Relaxed crystal structures

Cs2NaPrI6 (Fm-3m), relaxed in r2SCAN+rVV10:
{"group": "Fm-3m", "cell": {"a": 12.313}, "sites": [["Cs", "8c", 0.25, 0.25, 0.25], ["Na", "4a", 0, 0, 0], ["Pr", "4b", 0.5, 0.5, 0.5], ["I", "24e", 0.2483, 0, 0]]}

Cs2NaInI6 (Fm-3m), relaxed in r2SCAN+rVV10:
{"group": "Fm-3m", "cell": {"a": 11.963}, "sites": [["Cs", "8c", 0.25, 0.25, 0.25], ["Na", "4a", 0, 0, 0], ["In", "4b", 0.5, 0.5, 0.5], ["I", "24e", 0.257, 0, 0]]}

NaCu2InI6 (C2), relaxed in r2SCAN+rVV10:
{"group": "C2", "cell": {"a": 7.468, "b": 12.984, "c": 7.247, "beta": 110.66}, "sites": [["In", "2a", 0, 0.3333, 0], ["Na", "2a", 0, 0.6699, 0], ["Cu", "4c", 0.1165, 0.0061, 0.3178], ["I", "4c", 0.757, 0.9984, 0.2689], ["I", "4c", 0.2505, 0.1789, 0.2627], ["I", "4c", 0.2666, 0.8413, 0.2463]]}

NaCu2InI6 (Cm), relaxed in r2SCAN+rVV10:
{"group": "Cm", "cell": {"a": 20.569, "b": 4.285, "c": 7.449, "beta": 93.36}, "sites": [["In", "2a", 0, 0, 0], ["Na", "2a", 0.5, 0, 0.5016], ["Cu", "2a", 0.2184, 0, 0.7535], ["Cu", "2a", 0.7834, 0, 0.2626], ["I", "2a", 0.5837, 0, 0.1739], ["I", "2a", 0.4155, 0, 0.8272], ["I", "2a", 0.0874, 0, 0.7017], ["I", "2a", 0.9133, 0, 0.2991], ["I", "2a", 0.2445, 0, 0.0985], ["I", "2a", 0.7567, 0, 0.5991]]}

NaCu2InI6 (Cm), relaxed in r2SCAN:
{"group": "Cm", "cell": {"a": 20.8, "b": 4.318, "c": 7.53, "beta": 93.42}, "sites": [["In", "2a", 0, 0, 0], ["Na", "2a", 0.5003, 0, 0.5011], ["Cu", "2a", 0.2192, 0, 0.7492], ["Cu", "2a", 0.7829, 0, 0.2581], ["I", "2a", 0.5822, 0, 0.1737], ["I", "2a", 0.4174, 0, 0.8264], ["I", "2a", 0.0872, 0, 0.706], ["I", "2a", 0.9133, 0, 0.2949], ["I", "2a", 0.2459, 0, 0.0926], ["I", "2a", 0.7544, 0, 0.5917]]}

NaCu2InI6 (C2), relaxed in r2SCAN+rVV10:
{"group": "C2", "cell": {"a": 7.444, "b": 12.932, "c": 7.409, "beta": 109.52}, "sites": [["In", "2a", 0, 0.3333, 0], ["Na", "2a", 0, 0.6659, 0], ["Cu", "4c", 0.063, 0.0009, 0.1929], ["I", "4c", 0.7481, 0.9916, 0.2546], ["I", "4c", 0.2377, 0.1724, 0.2534], ["I", "4c", 0.2619, 0.8376, 0.2458]]}

NaCu2InI6 (R3), relaxed in r2SCAN+rVV10:
{"group": "R3", "cell": {"a": 7.437, "c": 20.8}, "sites": [["In", "3a", 0, 0, 0.3333], ["Na", "3a", 0, 0, 0.6648], ["Cu", "3a", 0, 0, 0.0653], ["Cu", "3a", 0, 0, 0.9369], ["I", "9b", 0.3292, 0.9848, 0.0842], ["I", "9b", 0.6563, 0.9806, 0.9151]]}

NaCu2InI6 (C2/m), relaxed in r2SCAN+rVV10:
{"group": "C2/m", "cell": {"a": 21.582, "b": 4.225, "c": 7.684, "beta": 109.78}, "sites": [["In", "2a", 0, 0, 0], ["Na", "2d", 0, 0.5, 0.5], ["Cu", "4i", 0.2248, 0, 0.9075], ["I", "4i", 0.5853, 0, 0.2399], ["I", "4i", 0.0861, 0, 0.7783], ["I", "4i", 0.256, 0, 0.2659]]}

NaCu2InI6 (C2/m), relaxed in r2SCAN+rVV10:
{"group": "C2/m", "cell": {"a": 20.416, "b": 4.219, "c": 7.684, "beta": 100.32}, "sites": [["In", "2a", 0, 0, 0], ["Na", "2d", 0, 0.5, 0.5], ["Cu", "4i", 0.2265, 0, 0.4113], ["I", "4i", 0.5855, 0, 0.8804], ["I", "4i", 0.0881, 0, 0.3445], ["I", "4i", 0.24, 0, 0.7535]]}

NaCu2InI6 (Pm), relaxed in r2SCAN+rVV10:
{"group": "Pm", "cell": {"a": 10.234, "b": 4.237, "c": 7.618, "beta": 91.54}, "sites": [["In", "1a", 0, 0, 0], ["Na", "1b", 0.0018, 0.5, 0.5129], ["Cu", "1a", 0.4347, 0, 0.3142], ["Cu", "1b", 0.5139, 0.5, 0.1675], ["I", "1a", 0.1705, 0, 0.3178], ["I", "1b", 0.1729, 0.5, 0.8574], ["I", "1b", 0.8322, 0.5, 0.1649], ["I", "1a", 0.8324, 0, 0.6957], ["I", "1a", 0.5006, 0, 0.9793], ["I", "1b", 0.4995, 0.5, 0.5016]]}
